Relaxed point defects in CoNb2N3 (P-62m)

Each is one defect in a periodic cell, named by the atoms that it adds and removes. Nearby atoms may have rearranged, and its site needn't be the most stable one. Unless it was free, the lattice is the bulk crystal's, which may come from another functional.

Ti in place of one Nb atom (Co16N48Nb31Ti, net moment 28.7 μB), relaxed in r2SCAN:
96
Lattice="5.1271 -8.8804 0 -10.2542 0 0 0 0 -11.4135" pbc="T T T"
N -3.191 -8.875 -11.403
N -6.094 -7.184 -11.392
N -0.97 -7.199 -11.407
N -3.55 -6.125 -11.392
N 1.6 -6.119 -11.403
N -5.738 -4.452 -11.392
N -0.622 -4.441 -11.41
N -8.66 -2.758 -11.41
N -3.536 -2.767 -11.403
N -6.098 -1.681 -11.407
N -0.972 -1.681 -11.41
N -3.186 0 -11.407
Nb -2.573 -7.382 -9.987
Nb 2.584 -7.401 -9.987
Ti -5.127 -5.92 -9.987
Nb 0.003 -5.919 -9.987
Nb -5.138 -2.977 -9.987
Nb 0 -2.96 -9.987
Nb -7.693 -1.478 -9.987
Nb -2.564 -1.483 -9.987
N -3.191 -8.875 -8.57
N -6.094 -7.184 -8.581
N -0.97 -7.199 -8.566
N -3.55 -6.125 -8.581
N 1.6 -6.119 -8.57
N -5.738 -4.452 -8.581
N -0.622 -4.441 -8.564
N -8.66 -2.758 -8.564
N -3.536 -2.767 -8.57
N -6.098 -1.681 -8.566
N -0.972 -1.681 -8.564
N -3.186 0 -8.566
Co 5.117 -8.876 -8.388
Co -2.562 -4.451 -8.388
Co -7.682 -4.434 -8.388
Co -5.127 0 -8.381
Nb -5.127 -5.92 -7.161
Nb -2.567 -7.395 -7.139
Nb 2.57 -7.4 -7.139
Nb 0.004 -5.921 -7.134
Nb -5.13 -2.965 -7.139
Nb 0 -2.96 -7.134
Nb -7.692 -1.477 -7.134
Nb -2.566 -1.483 -7.134
Co -7.689 -4.438 -5.879
Co -2.562 -4.443 -5.879
Co -5.127 0 -5.877
Co -0.003 0 -5.879
N -3.19 -8.878 -5.703
N -6.095 -7.199 -5.705
N -0.97 -7.2 -5.702
N -3.536 -6.119 -5.705
N 1.597 -6.119 -5.703
N -5.751 -4.443 -5.705
N -0.623 -4.441 -5.702
N -3.534 -2.764 -5.703
N 1.594 -2.759 -5.702
N -6.098 -1.68 -5.702
N -0.971 -1.681 -5.702
N -3.187 0 -5.702
Nb -2.564 -7.399 -4.28
Nb 2.565 -7.401 -4.28
Nb -5.127 -5.92 -4.28
Nb 0.002 -5.92 -4.28
Nb -5.128 -2.961 -4.28
Nb 0 -2.96 -4.28
Nb -7.691 -1.479 -4.28
Nb -2.564 -1.481 -4.28
N -3.19 -8.878 -2.857
N -6.095 -7.199 -2.855
N -0.97 -7.2 -2.858
N -3.536 -6.119 -2.855
N 1.597 -6.119 -2.857
N -5.751 -4.443 -2.855
N -0.623 -4.441 -2.858
N -3.534 -2.764 -2.857
N 1.594 -2.759 -2.858
N -6.098 -1.68 -2.858
N -0.971 -1.681 -2.858
N -3.187 0 -2.858
Co -7.689 -4.438 -2.681
Co -2.562 -4.443 -2.681
Co -5.127 0 -2.683
Co -0.003 0 -2.681
Nb -2.567 -7.395 -1.421
Nb 2.57 -7.4 -1.421
Nb -5.127 -5.92 -1.399
Nb 0.004 -5.921 -1.426
Nb -5.13 -2.965 -1.421
Nb 0 -2.96 -1.426
Nb -7.692 -1.477 -1.426
Nb -2.566 -1.483 -1.426
Co 5.117 -8.876 -0.172
Co -2.562 -4.451 -0.172
Co -7.682 -4.434 -0.172
Co -5.127 0 -0.179
